Relaxed point defects in ScGe2 (Cmcm)

Each is one defect in a periodic cell, named by the atoms that it adds and removes. Nearby atoms may have rearranged, and its site needn't be the most stable one. Unless it was free, the lattice is the bulk crystal's, which may come from another functional.

Ni in place of one Sc atom (Ge36NiSc17), relaxed in r2SCAN:
54
Lattice="-5.7929 -7.5494 0 0 -15.0988 0 0 0 11.359" pbc="T T T"
Ni -5.299 -20.49 0.949
Ge -3.725 -18.752 0.948
Ge -1.925 -15.961 0.948
Sc -3.88 -13.563 0.948
Ge -5.777 -11.371 0.948
Ge -1.891 -11.432 0.949
Ge -3.875 -8.51 0.948
Ge -0.011 -8.377 0.948
Sc -1.93 -6.001 0.948
Ge -3.962 -6.684 2.726
Ge -5.769 -18.863 2.817
Sc -3.866 -16.635 2.847
Ge -1.862 -14.267 2.783
Sc -1.941 -9.113 2.842
Ge -0.009 -6.712 2.847
Ge -3.869 -11.321 2.852
Ge -1.93 -3.774 2.855
Sc -0.02 -1.572 2.858
Ge -3.87 -18.906 4.734
Ge -1.95 -15.935 4.729
Sc -3.861 -13.563 4.732
Sc -0.011 -13.56 4.742
Ge -1.934 -11.372 4.713
Ge -3.886 -8.356 4.709
Ge -0.015 -8.402 4.731
Sc -1.962 -6.01 4.704
Ge -5.779 -11.367 4.759
Sc -3.889 -16.677 6.627
Ge -1.945 -14.272 6.628
Ge -3.867 -11.302 6.628
Ge -0.008 -11.32 6.628
Sc -1.931 -9.117 6.628
Ge -3.872 -6.715 6.628
Ge -0.021 -6.71 6.628
Ge -1.923 -3.768 6.628
Sc -0.018 -1.549 6.628
Ge -3.87 -18.906 8.522
Ge -1.951 -15.935 8.526
Sc -3.861 -13.563 8.523
Sc -0.011 -13.56 8.513
Ge -5.779 -11.367 8.496
Ge -1.934 -11.372 8.542
Ge -3.886 -8.356 8.546
Ge -0.015 -8.402 8.524
Sc -1.962 -6.01 8.552
Ge -5.769 -18.864 10.439
Sc -3.867 -16.635 10.408
Ge -3.869 -11.321 10.404
Sc -1.941 -9.113 10.414
Ge -0.009 -6.713 10.409
Ge -1.93 -3.774 10.401
Sc -0.02 -1.572 10.397
Ge -1.863 -14.268 10.472
Ge -3.962 -6.684 10.53

Ni in place of one Ge atom (Ge35NiSc18), relaxed in r2SCAN:
54
Lattice="-5.7929 -7.5494 0 0 -15.0988 0 0 0 11.359" pbc="T T T"
Ge -3.89 -18.906 0.947
Ge -1.913 -16.005 0.947
Sc -3.831 -13.572 0.947
Sc 0 -13.552 0.947
Ge -1.903 -11.356 0.947
Ge -3.88 -8.456 0.947
Ge 0 -8.386 0.947
Sc -1.962 -6.023 0.947
Ni 0 -3.827 0.947
Ge -4.003 -11.294 2.672
Ge -1.789 -3.744 2.672
Sc -3.867 -16.659 2.85
Ge -1.928 -14.277 2.834
Ge 0 -11.298 2.848
Sc -1.926 -9.109 2.85
Ge -3.865 -6.727 2.834
Ge 0 -6.654 2.818
Sc 0 -1.541 2.86
Ge -3.858 -18.9 4.73
Ge -1.935 -15.942 4.734
Sc -3.852 -13.538 4.727
Sc 0 -13.546 4.737
Ge -1.935 -11.351 4.73
Ge -3.858 -8.393 4.734
Ge 0 -8.344 4.727
Sc -1.941 -5.989 4.727
Ge 0 -3.793 4.731
Sc -3.868 -16.651 6.626
Ge -1.936 -14.26 6.626
Ge -3.875 -11.293 6.626
Ge 0 -11.286 6.626
Sc -1.925 -9.102 6.626
Ge -3.857 -6.711 6.626
Ge 0 -6.674 6.626
Ge -1.918 -3.743 6.626
Sc 0 -1.551 6.626
Ge -3.858 -18.9 8.522
Ge -1.935 -15.942 8.518
Sc -3.852 -13.538 8.525
Sc 0 -13.546 8.515
Ge -1.935 -11.351 8.522
Ge -3.858 -8.393 8.518
Ge 0 -8.344 8.525
Sc -1.941 -5.989 8.525
Ge 0 -3.793 8.521
Sc -3.867 -16.659 10.402
Ge -1.928 -14.277 10.418
Ge 0 -11.298 10.404
Sc -1.926 -9.109 10.402
Ge -3.865 -6.727 10.418
Ge 0 -6.654 10.434
Sc 0 -1.541 10.393
Ge -4.003 -11.294 10.58
Ge -1.789 -3.744 10.58
